Relaxed structures from a DFT study of Ni on Ga's site at the threading edge (a-type) dislocation in GaN (P63mc)

They can include metastable forms and reference structures, such as a clean host or a free molecule. Learned potentials proposed many of the starting structures, and made any amorphous part.

The defect in the dipole's cell (Ga339N340Ni, charge +1, net moment 2 μB), relaxed in r2SCAN:
680
Lattice="27.1054 0 -0.0001 1.511 27.6512 -0.0001 0 0 10.3674" pbc="T T T"
Ga 21.075 9.766 -0.001
Ga 24.168 9.845 0
Ga 19.519 12.533 0
Ga 22.582 12.555 0.001
Ga 25.59 12.763 -0.001
Ga 24.018 15.462 -0.001
Ga 15.081 15.666 -0.001
Ga 26.979 15.769 0.001
Ga 12.082 15.866 0
Ga 2.894 15.976 0.001
Ga 9.048 16.017 0
Ga 5.969 16.058 -0.001
Ga 16.738 18.42 0.003
Ga 25.321 18.481 0.007
Ga 13.706 18.609 0.002
Ga 1.265 18.685 0.005
Ga 10.627 18.749 0.001
Ga 4.375 18.797 0.002
Ga 7.507 18.817 0.001
Ga 23.164 21.127 0.02
Ga 26.484 21.335 0.002
Ga 12.346 21.449 -0.001
Ga 2.647 21.489 0.001
Ga 9.12 21.542 -0.001
Ga 5.89 21.557 0
Ga 21.033 23.712 0.004
Ga 17.531 23.898 0.003
Ga 24.538 23.912 0.007
Ga 14.146 24.078 0
Ga 27.944 24.1 0.002
Ga 4.195 24.241 0
Ga 19.345 26.5 0
Ga 22.72 26.5 0.001
Ga 15.941 26.663 0.001
Ga 26.138 26.664 0.003
Ga 2.442 26.84 0.001
Ga 12.554 26.838 -0.001
N 2.093 7.36 1.95
N 5.212 7.797 1.948
N 6.781 7.808 1.949
N 17.977 9.812 1.944
N 21.078 9.774 1.943
N 24.172 9.855 1.943
N 14.907 9.958 1.945
N 11.879 10.15 1.942
N 27.21 10.056 1.941
N 3.035 10.379 1.921
N 8.944 10.422 1.921
N 5.988 10.653 1.897
N 19.526 12.551 1.935
N 22.575 12.572 1.935
N 16.507 12.709 1.94
N 25.579 12.779 1.939
N 13.513 12.922 1.943
N 1.433 13.072 1.936
N 10.535 13.141 1.936
N 4.437 13.297 1.927
N 7.527 13.319 1.927
N 21.039 15.264 1.917
N 18.06 15.433 1.932
N 24.012 15.477 1.933
N 15.094 15.693 1.944
N 26.966 15.788 1.942
N 12.094 15.886 1.942
N 2.882 15.995 1.939
N 9.061 16.036 1.939
N 5.969 16.073 1.938
N 19.613 18.092 1.905
N 22.443 18.125 1.916
N 16.722 18.445 1.943
N 25.342 18.499 1.944
N 13.702 18.626 1.945
N 1.271 18.697 1.946
N 4.377 18.803 1.945
N 7.511 18.823 1.945
N 10.631 18.76 1.945
N 19.521 1.531 1.963
N 16.192 1.587 1.964
N 22.857 1.573 1.964
N 12.82 1.742 1.963
N 26.248 1.721 1.963
N 2.559 1.905 1.966
N 9.423 1.922 1.966
N 5.995 2.083 1.972
N 17.881 4.277 1.958
N 21.165 4.262 1.957
N 24.474 4.332 1.958
N 14.585 4.371 1.959
N 0.731 4.492 1.961
N 11.243 4.534 1.962
N 4.168 4.705 1.97
N 7.818 4.725 1.97
N 19.524 7.006 1.951
N 22.735 7.027 1.951
N 16.322 7.074 1.952
N 25.957 7.142 1.952
N 13.12 7.215 1.953
N 9.893 7.414 1.95
N 18.771 21.117 1.954
N 23.321 21.151 1.957
N 15.55 21.296 1.951
N 26.532 21.334 1.955
N 12.339 21.445 1.953
N 2.66 21.48 1.954
N 5.894 21.549 1.953
N 9.121 21.535 1.953
N 21.027 23.651 1.985
N 17.536 23.864 1.971
N 24.535 23.881 1.973
N 14.15 24.055 1.962
N 27.943 24.073 1.964
N 4.193 24.218 1.961
N 10.815 24.206 1.96
N 7.508 24.264 1.96
N 19.351 26.462 1.971
N 22.713 26.462 1.972
N 15.948 26.629 1.966
N 26.133 26.627 1.967
N 2.438 26.807 1.964
N 12.559 26.81 1.963
N 5.83 26.963 1.965
N 9.182 26.964 1.965
Ga 17.849 0.68 2.591
Ga 21.194 0.677 2.591
Ga 14.473 0.825 2.591
Ga 24.584 0.82 2.592
Ga 0.888 0.997 2.592
Ga 11.085 1.002 2.592
Ga 4.308 1.168 2.59
Ga 7.681 1.17 2.589
Ga 16.215 3.439 2.59
Ga 19.52 3.382 2.59
Ga 22.832 3.422 2.59
Ga 12.88 3.587 2.59
Ga 26.187 3.562 2.59
Ga 2.484 3.748 2.594
Ga 9.498 3.768 2.594
Ga 5.996 3.964 2.595
Ga 17.907 6.121 2.59
Ga 21.136 6.105 2.59
Ga 14.683 6.216 2.589
Ga 24.376 6.174 2.589
Ga 0.531 6.329 2.588
Ga 11.448 6.378 2.588
Ga 3.82 6.53 2.589
Ga 8.174 6.553 2.59
Ga 19.519 8.843 2.592
Ga 16.399 8.914 2.593
Ga 22.652 8.863 2.593
Ga 25.761 8.976 2.594
Ga 13.322 9.058 2.592
Ga 1.702 9.186 2.594
Ga 10.291 9.248 2.593
Ga 4.612 9.554 2.586
Ga 7.378 9.572 2.586
Ga 17.976 11.64 2.593
Ga 21.059 11.596 2.593
Ga 24.137 11.681 2.593
Ga 14.945 11.8 2.591
Ga 27.153 11.896 2.59
Ga 11.947 12 2.589
Ga 3.008 12.199 2.589
Ga 8.974 12.243 2.588
Ga 5.988 12.409 2.588
Ga 19.508 14.355 2.593
Ga 22.582 14.376 2.593
Ga 16.501 14.537 2.59
Ga 25.583 14.607 2.591
Ga 13.527 14.769 2.59
Ga 1.437 14.901 2.591
Ga 10.532 14.972 2.589
Ga 4.446 15.101 2.592
Ga 7.508 15.122 2.591
Ga 21.04 17.028 2.588
Ga 18.06 17.237 2.589
Ga 24.007 17.285 2.588
Ga 15.141 17.536 2.592
Ga 26.928 17.622 2.595
Ga 12.123 17.722 2.59
Ga 2.855 17.816 2.593
Ga 5.951 17.893 2.591
Ga 9.056 17.859 2.59
Ga 19.948 19.809 2.587
Ga 17.035 20.262 2.585
Ga 25.03 20.312 2.588
Ga 13.885 20.455 2.585
Ga 28.2 20.519 2.589
Ga 4.3 20.629 2.589
Ga 10.703 20.589 2.587
Ga 7.505 20.651 2.588
Ga 19.193 22.935 2.603
Ga 22.869 22.944 2.602
Ga 15.774 23.124 2.59
Ga 26.306 23.156 2.592
Ga 2.557 23.31 2.59
Ga 12.439 23.279 2.588
Ga 5.863 23.383 2.589
Ga 9.147 23.37 2.588
Ga 21.031 25.563 2.593
Ga 17.605 25.716 2.59
Ga 24.466 25.727 2.592
Ga 14.209 25.895 2.591
Ga 27.882 25.908 2.592
Ga 4.166 26.059 2.59
Ga 7.506 26.109 2.589
Ga 10.839 26.05 2.589
Ni 22.32 19.798 2.718
N 17.912 6.127 4.543
N 21.129 6.112 4.543
N 14.709 6.216 4.542
N 24.35 6.18 4.542
N 0.449 6.321 4.538
N 11.534 6.364 4.538
N 3.563 6.489 4.519
N 8.437 6.51 4.519
N 19.516 8.841 4.536
N 16.402 8.905 4.536
N 22.645 8.86 4.536
N 13.341 9.043 4.534
N 25.744 8.967 4.534
N 1.663 9.167 4.529
N 10.334 9.224 4.53
N 4.54 9.54 4.498
N 7.454 9.557 4.499
N 17.968 11.629 4.531
N 21.057 11.591 4.531
N 24.142 11.671 4.531
N 14.939 11.784 4.533
N 27.159 11.882 4.531
N 11.944 11.981 4.533
N 3.004 12.194 4.521
N 8.98 12.237 4.521
N 5.99 12.373 4.509
N 19.501 14.345 4.523
N 22.59 14.367 4.523
N 16.495 14.527 4.528
N 25.59 14.597 4.529
N 13.521 14.75 4.534
N 1.442 14.891 4.53
N 10.526 14.961 4.531
N 4.452 15.085 4.526
N 7.501 15.106 4.526
N 21.036 17.01 4.5
N 18.084 17.242 4.515
N 23.99 17.286 4.517
N 15.157 17.522 4.537
N 26.914 17.614 4.538
N 12.127 17.712 4.537
N 2.851 17.808 4.536
N 5.948 17.888 4.535
N 9.052 17.851 4.536
N 20.238 19.859 4.526
N 21.781 19.877 4.529
N 17.15 20.254 4.54
N 24.927 20.307 4.548
N 13.919 20.453 4.545
N 28.168 20.522 4.548
N 4.289 20.635 4.545
N 10.711 20.591 4.544
N 7.504 20.656 4.544
N 17.846 0.699 4.558
N 21.195 0.699 4.558
N 14.472 0.849 4.555
N 24.584 0.85 4.555
N 0.886 1.026 4.556
N 11.087 1.026 4.556
N 4.313 1.201 4.56
N 7.676 1.201 4.56
N 19.519 3.397 4.551
N 22.829 3.441 4.551
N 16.217 3.454 4.551
N 12.889 3.602 4.551
N 26.178 3.582 4.551
N 2.47 3.763 4.558
N 9.513 3.778 4.558
N 5.996 4.024 4.571
N 19.215 22.941 4.572
N 22.851 22.961 4.572
N 15.791 23.13 4.559
N 26.29 23.17 4.56
N 2.55 23.329 4.554
N 12.445 23.292 4.552
N 5.861 23.399 4.551
N 9.147 23.385 4.55
N 21.032 25.58 4.569
N 17.607 25.74 4.558
N 24.464 25.755 4.559
N 14.211 25.917 4.555
N 27.879 25.937 4.556
N 4.168 26.088 4.556
N 7.506 26.131 4.554
N 10.836 26.075 4.555
Ga 4.885 7.715 5.083
Ga 7.112 7.731 5.084
Ga 16.187 1.616 5.182
Ga 19.521 1.557 5.182
Ga 22.861 1.605 5.182
Ga 12.819 1.77 5.181
Ga 26.249 1.753 5.182
Ga 2.556 1.933 5.182
Ga 9.426 1.946 5.181
Ga 5.995 2.119 5.178
Ga 17.881 4.293 5.179
Ga 21.163 4.28 5.18
Ga 14.59 4.386 5.177
Ga 24.468 4.352 5.178
Ga 0.712 4.507 5.176
Ga 11.262 4.545 5.175
Ga 4.122 4.733 5.182
Ga 7.866 4.752 5.182
Ga 19.522 7.011 5.18
Ga 22.722 7.032 5.179
Ga 16.332 7.074 5.179
Ga 25.913 7.143 5.177
Ga 13.165 7.211 5.176
Ga 1.947 7.351 5.177
Ga 10.042 7.402 5.176
Ga 17.973 9.802 5.183
Ga 21.075 9.766 5.183
Ga 24.168 9.845 5.184
Ga 14.909 9.944 5.182
Ga 27.197 10.043 5.182
Ga 11.895 10.133 5.181
Ga 3.014 10.376 5.176
Ga 8.969 10.418 5.176
Ga 5.991 10.576 5.164
Ga 19.519 12.534 5.186
Ga 22.582 12.556 5.187
Ga 16.495 12.69 5.183
Ga 25.591 12.761 5.183
Ga 13.501 12.898 5.181
Ga 1.446 13.058 5.181
Ga 10.527 13.127 5.181
Ga 4.453 13.268 5.18
Ga 7.515 13.289 5.18
Ga 21.04 15.239 5.19
Ga 18.05 15.411 5.186
Ga 24.023 15.457 5.188
Ga 15.08 15.665 5.184
Ga 26.981 15.768 5.185
Ga 12.082 15.866 5.184
Ga 2.895 15.975 5.185
Ga 9.048 16.017 5.183
Ga 5.969 16.058 5.183
Ga 19.638 18.066 5.2
Ga 22.423 18.084 5.195
Ga 16.734 18.418 5.192
Ga 25.328 18.479 5.196
Ga 13.705 18.609 5.186
Ga 1.268 18.685 5.189
Ga 10.627 18.749 5.185
Ga 4.376 18.797 5.185
Ga 7.507 18.817 5.184
Ga 18.823 21.136 5.193
Ga 23.241 21.159 5.186
Ga 15.578 21.292 5.183
Ga 26.501 21.337 5.189
Ga 12.344 21.449 5.182
Ga 2.651 21.489 5.184
Ga 9.12 21.542 5.182
Ga 5.891 21.557 5.183
Ga 21.032 23.712 5.204
Ga 17.525 23.907 5.193
Ga 24.547 23.924 5.195
Ga 14.144 24.08 5.185
Ga 27.947 24.102 5.187
Ga 4.196 24.242 5.183
Ga 10.809 24.227 5.182
Ga 7.507 24.283 5.182
Ga 19.345 26.5 5.185
Ga 22.72 26.501 5.186
Ga 15.94 26.665 5.185
Ga 26.14 26.667 5.186
Ga 2.442 26.841 5.184
Ga 12.554 26.839 5.183
Ga 5.835 26.991 5.182
Ga 9.176 26.99 5.181
N 19.521 1.532 7.147
N 16.192 1.588 7.147
N 22.857 1.574 7.148
N 12.819 1.745 7.146
N 26.249 1.723 7.147
N 2.559 1.907 7.149
N 9.423 1.923 7.149
N 17.881 4.278 7.141
N 21.165 4.263 7.141
N 24.474 4.333 7.142
N 14.585 4.372 7.142
N 0.731 4.492 7.145
N 11.242 4.535 7.145
N 19.524 7.008 7.135
N 22.735 7.028 7.135
N 16.322 7.074 7.136
N 25.957 7.143 7.136
N 13.12 7.214 7.137
N 2.093 7.36 7.133
N 9.892 7.414 7.134
N 5.212 7.797 7.132
N 6.781 7.808 7.133
N 17.977 9.814 7.128
N 21.078 9.776 7.127
N 24.171 9.857 7.127
N 14.907 9.957 7.129
N 11.879 10.149 7.126
N 27.211 10.055 7.125
N 3.035 10.378 7.105
N 8.943 10.422 7.105
N 5.988 10.653 7.081
N 19.527 12.557 7.12
N 22.574 12.579 7.12
N 16.505 12.707 7.124
N 25.581 12.777 7.122
N 13.511 12.92 7.126
N 1.434 13.07 7.12
N 10.534 13.14 7.12
N 4.437 13.297 7.111
N 7.527 13.318 7.111
N 21.038 15.288 7.107
N 18.05 15.429 7.117
N 24.02 15.474 7.119
N 15.088 15.689 7.127
N 26.97 15.786 7.126
N 12.091 15.884 7.125
N 2.884 15.993 7.123
N 9.059 16.035 7.122
N 5.969 16.072 7.122
N 19.575 18.108 7.1
N 22.484 18.128 7.094
N 16.7 18.445 7.128
N 25.356 18.501 7.132
N 13.691 18.625 7.129
N 1.279 18.698 7.129
N 4.38 18.803 7.129
N 7.511 18.823 7.129
N 10.627 18.76 7.128
N 18.597 21.156 7.116
N 23.456 21.175 7.111
N 15.503 21.3 7.135
N 26.569 21.341 7.14
N 12.323 21.447 7.135
N 2.672 21.482 7.137
N 5.897 21.55 7.136
N 9.117 21.537 7.136
N 14.142 24.061 7.145
N 27.95 24.079 7.147
N 4.196 24.22 7.144
N 10.812 24.209 7.144
N 7.507 24.266 7.144
N 15.943 26.636 7.149
N 2.44 26.81 7.148
N 12.557 26.812 7.147
N 5.83 26.964 7.149
N 9.181 26.965 7.149
N 5.995 2.084 7.156
N 4.168 4.705 7.153
N 7.818 4.726 7.154
N 21.03 23.642 7.174
N 17.519 23.886 7.156
N 24.55 23.898 7.158
N 19.351 26.463 7.155
N 22.713 26.462 7.156
N 26.137 26.633 7.15
Ga 19.912 19.932 7.681
Ga 22.142 19.95 7.676
Ga 17.85 0.68 7.774
Ga 21.193 0.678 7.775
Ga 14.471 0.829 7.775
Ga 24.586 0.824 7.776
Ga 0.889 0.999 7.776
Ga 11.084 1.004 7.775
Ga 4.308 1.169 7.773
Ga 7.681 1.171 7.773
Ga 16.216 3.44 7.773
Ga 19.52 3.383 7.774
Ga 22.832 3.423 7.774
Ga 12.88 3.589 7.773
Ga 26.187 3.563 7.774
Ga 2.484 3.749 7.778
Ga 9.498 3.768 7.777
Ga 5.995 3.965 7.778
Ga 17.907 6.122 7.774
Ga 21.136 6.106 7.774
Ga 14.684 6.217 7.773
Ga 24.376 6.174 7.773
Ga 0.531 6.33 7.772
Ga 11.448 6.378 7.772
Ga 3.82 6.53 7.773
Ga 8.174 6.553 7.774
Ga 19.519 8.844 7.776
Ga 16.4 8.914 7.776
Ga 22.652 8.864 7.776
Ga 25.76 8.977 7.777
Ga 13.322 9.058 7.776
Ga 1.702 9.186 7.778
Ga 10.291 9.248 7.777
Ga 4.612 9.554 7.77
Ga 7.378 9.571 7.769
Ga 17.977 11.643 7.776
Ga 21.058 11.6 7.776
Ga 24.135 11.684 7.776
Ga 14.943 11.798 7.775
Ga 27.154 11.895 7.774
Ga 11.946 11.999 7.773
Ga 3.009 12.198 7.773
Ga 8.973 12.242 7.772
Ga 5.989 12.408 7.772
Ga 19.51 14.367 7.775
Ga 22.578 14.388 7.776
Ga 16.497 14.535 7.775
Ga 25.585 14.604 7.775
Ga 13.524 14.767 7.773
Ga 1.439 14.899 7.775
Ga 10.53 14.971 7.773
Ga 4.447 15.1 7.775
Ga 7.507 15.122 7.775
Ga 21.038 17.078 7.761
Ga 18.052 17.241 7.773
Ga 24.016 17.286 7.777
Ga 15.13 17.533 7.775
Ga 26.937 17.62 7.779
Ga 12.116 17.72 7.774
Ga 2.86 17.815 7.777
Ga 5.952 17.892 7.775
Ga 9.053 17.858 7.774
Ga 16.987 20.266 7.78
Ga 25.075 20.316 7.785
Ga 13.863 20.456 7.771
Ga 28.218 20.52 7.776
Ga 4.305 20.629 7.773
Ga 10.695 20.589 7.772
Ga 7.505 20.651 7.772
Ga 19.164 22.925 7.779
Ga 22.902 22.938 7.782
Ga 15.765 23.125 7.77
Ga 26.315 23.159 7.774
Ga 2.56 23.311 7.773
Ga 12.435 23.28 7.771
Ga 5.864 23.383 7.773
Ga 9.145 23.371 7.772
Ga 21.031 25.557 7.776
Ga 17.6 25.725 7.777
Ga 24.471 25.734 7.779
Ga 14.206 25.898 7.774
Ga 27.885 25.912 7.776
Ga 4.167 26.061 7.774
Ga 7.506 26.11 7.773
Ga 10.837 26.052 7.773
N 17.846 0.699 9.742
N 21.196 0.699 9.742
N 14.473 0.849 9.739
N 24.583 0.848 9.74
N 0.886 1.026 9.74
N 11.087 1.026 9.74
N 4.313 1.201 9.744
N 7.676 1.201 9.744
N 19.519 3.397 9.735
N 22.829 3.441 9.735
N 16.217 3.454 9.734
N 12.889 3.601 9.735
N 26.178 3.581 9.735
N 2.47 3.763 9.742
N 9.513 3.778 9.742
N 17.912 6.126 9.727
N 21.129 6.112 9.727
N 14.709 6.216 9.725
N 24.35 6.179 9.726
N 0.449 6.321 9.722
N 11.534 6.364 9.722
N 3.563 6.489 9.702
N 8.437 6.51 9.703
N 19.516 8.84 9.72
N 16.402 8.905 9.72
N 22.645 8.86 9.719
N 13.341 9.043 9.718
N 25.744 8.967 9.717
N 1.663 9.167 9.713
N 10.334 9.224 9.714
N 4.539 9.54 9.682
N 7.454 9.557 9.682
N 17.968 11.629 9.715
N 21.057 11.59 9.715
N 24.143 11.671 9.714
N 14.939 11.784 9.717
N 27.158 11.882 9.715
N 11.944 11.981 9.717
N 3.003 12.194 9.705
N 8.98 12.237 9.705
N 5.989 12.374 9.692
N 19.5 14.343 9.706
N 22.59 14.364 9.706
N 16.495 14.527 9.714
N 25.588 14.598 9.714
N 13.521 14.751 9.719
N 1.441 14.892 9.714
N 10.526 14.962 9.715
N 4.452 15.085 9.71
N 7.501 15.107 9.71
N 21.041 17.006 9.677
N 18.087 17.242 9.703
N 23.98 17.291 9.709
N 15.158 17.523 9.722
N 26.911 17.614 9.722
N 12.127 17.712 9.722
N 2.85 17.809 9.721
N 5.947 17.888 9.719
N 9.052 17.851 9.72
N 20.251 19.85 9.729
N 21.81 19.862 9.714
N 17.159 20.257 9.743
N 24.905 20.31 9.746
N 13.92 20.454 9.733
N 28.162 20.522 9.735
N 4.287 20.635 9.73
N 10.711 20.591 9.729
N 7.503 20.656 9.728
N 15.791 23.13 9.74
N 26.288 23.169 9.743
N 2.549 23.328 9.738
N 12.445 23.292 9.736
N 5.861 23.399 9.734
N 9.147 23.385 9.734
N 17.608 25.738 9.745
N 24.462 25.75 9.747
N 14.211 25.917 9.74
N 27.879 25.936 9.741
N 4.168 26.087 9.74
N 7.506 26.131 9.738
N 10.836 26.074 9.739
N 5.996 4.024 9.755
N 19.215 22.936 9.752
N 22.847 22.951 9.754
N 21.031 25.583 9.752
Ga 4.885 7.715 10.267
Ga 7.112 7.731 10.268
Ga 5.99 10.576 10.348
Ga 19.65 18.087 10.345
Ga 16.187 1.615 10.365
Ga 19.521 1.557 10.366
Ga 22.861 1.604 10.366
Ga 12.819 1.769 10.365
Ga 26.248 1.752 10.366
Ga 2.556 1.932 10.365
Ga 9.426 1.945 10.365
Ga 5.995 2.119 10.362
Ga 17.881 4.293 10.363
Ga 21.163 4.28 10.363
Ga 14.59 4.386 10.361
Ga 24.468 4.352 10.362
Ga 0.712 4.506 10.359
Ga 11.262 4.545 10.358
Ga 4.122 4.733 10.366
Ga 7.866 4.752 10.366
Ga 19.522 7.01 10.363
Ga 22.722 7.032 10.363
Ga 16.332 7.074 10.362
Ga 25.913 7.143 10.361
Ga 13.165 7.211 10.36
Ga 1.947 7.351 10.361
Ga 10.042 7.402 10.36
Ga 17.973 9.802 10.366
Ga 14.91 9.944 10.365
Ga 27.197 10.044 10.366
Ga 11.895 10.133 10.365
Ga 3.014 10.376 10.36
Ga 8.969 10.418 10.36
Ga 16.496 12.69 10.366
Ga 13.501 12.899 10.365
Ga 1.445 13.058 10.365
Ga 10.527 13.127 10.364
Ga 4.452 13.268 10.364
Ga 7.515 13.289 10.363
Ga 21.04 15.243 10.362
Ga 18.054 15.414 10.365
Ga 22.408 18.118 10.361
Ga 18.88 21.114 10.365
Ga 15.587 21.292 10.364
Ga 10.81 24.226 10.366
Ga 7.506 24.283 10.366
Ga 5.834 26.991 10.365
Ga 9.176 26.99 10.365
